Relaxed crystal structures

Rb2CuCrCl6 (P-3m1), relaxed in r2SCAN+U:
{"group": "P-3m1", "cell": {"a": 7.004, "c": 5.944}, "sites": [["Rb", "2d", "1/3", "2/3", 0.2544], ["Cu", "1a", 0, 0, 0], ["Cr", "1b", 0, 0, 0.5], ["Cl", "6i", 0.1594, 0.8406, 0.7331]]}

RbCrCl3 (C2/c), relaxed in r2SCAN+U:
{"group": "C2/c", "cell": {"a": 7.129, "b": 12.073, "c": 6.327, "beta": 93.18}, "sites": [["Rb", "4e", 0, 0.3352, 0.25], ["Cr", "4a", 0, 0, 0], ["Cl", "4e", 0, 0.8461, 0.25], ["Cl", "8f", 0.2459, 0.0848, 0.3146]]}

CrCl3 (R-3), relaxed in r2SCAN+U:
{"group": "R-3", "cell": {"a": 6.022, "c": 18.064}, "sites": [["Cr", "6c", 0, 0, 0.3334], ["Cl", "18f", 0.6439, 1.0003, 0.074]]}

CrCl3 (P63/mcm), relaxed in r2SCAN+U:
{"group": "P6_3/mcm", "cell": {"a": 6.33, "c": 5.89}, "sites": [["Cr", "2b", 0, 0, 0], ["Cl", "6g", 0.29, 0, 0.25]]}

Rb2CrCl5 (P4/mmm), relaxed in r2SCAN+U:
{"group": "P4/mmm", "cell": {"a": 7.135, "c": 4.771}, "sites": [["Rb", "2e", 0, 0.5, 0.5], ["Cr", "1a", 0, 0, 0], ["Cl", "1b", 0, 0, 0.5], ["Cl", "4j", 0.2329, 0.2329, 0]]}

RbCrCl4 (P4/mmm), relaxed in r2SCAN+U:
{"group": "P4/mmm", "cell": {"a": 4.708, "c": 7.813}, "sites": [["Rb", "1d", 0.5, 0.5, 0.5], ["Cr", "1a", 0, 0, 0], ["Cl", "2f", 0, 0.5, 0], ["Cl", "2g", 0, 0, 0.2987]]}

CrCl2 (Pnnm), relaxed in r2SCAN+U:
{"group": "Pnnm", "cell": {"a": 6.708, "b": 6.046, "c": 3.472}, "sites": [["Cr", "2a", 0, 0, 0], ["Cl", "4g", 0.3606, 0.2766, 0]]}

CrCl2 (Pnnm), relaxed in r2SCAN:
{"group": "Pnnm", "cell": {"a": 6.685, "b": 6.038, "c": 3.447}, "sites": [["Cr", "2a", 0, 0, 0], ["Cl", "4g", 0.3591, 0.2777, 0]]}

CrCl (Cmcm), relaxed in r2SCAN+U:
{"group": "Cmcm", "cell": {"a": 4.635, "b": 5.945, "c": 6.386}, "sites": [["Cr", "4a", 0, 0, 0], ["Cl", "4c", 0, 0.311, 0.25]]}

RbCrCl2 (P4/mmm), relaxed in r2SCAN+U:
{"group": "P4/mmm", "cell": {"a": 4.046, "c": 8.147}, "sites": [["Rb", "1d", 0.5, 0.5, 0.5], ["Cr", "1a", 0, 0, 0], ["Cl", "2g", 0, 0, 0.2846]]}

RbCrCl2 (P4/mmm), relaxed in r2SCAN:
{"group": "P4/mmm", "cell": {"a": 4.033, "c": 8.132}, "sites": [["Rb", "1d", 0.5, 0.5, 0.5], ["Cr", "1a", 0, 0, 0], ["Cl", "2g", 0, 0, 0.2837]]}

CuCrCl4 (P4/mmm), relaxed in r2SCAN:
{"group": "P4/mmm", "cell": {"a": 4.697, "c": 8.904}, "sites": [["Cu", "1b", 0, 0, 0.5], ["Cr", "1a", 0, 0, 0], ["Cl", "2f", 0, 0.5, 0], ["Cl", "2g", 0, 0, 0.2656]]}

CuCrCl4 (P4/mbm), relaxed in r2SCAN+U:
{"group": "P4/mbm", "cell": {"a": 6.405, "c": 8.924}, "sites": [["Cu", "2b", 0, 0, 0.5], ["Cr", "2a", 0, 0, 0], ["Cl", "4g", 0.1747, 0.6747, 0], ["Cl", "4e", 0, 0, 0.266]]}
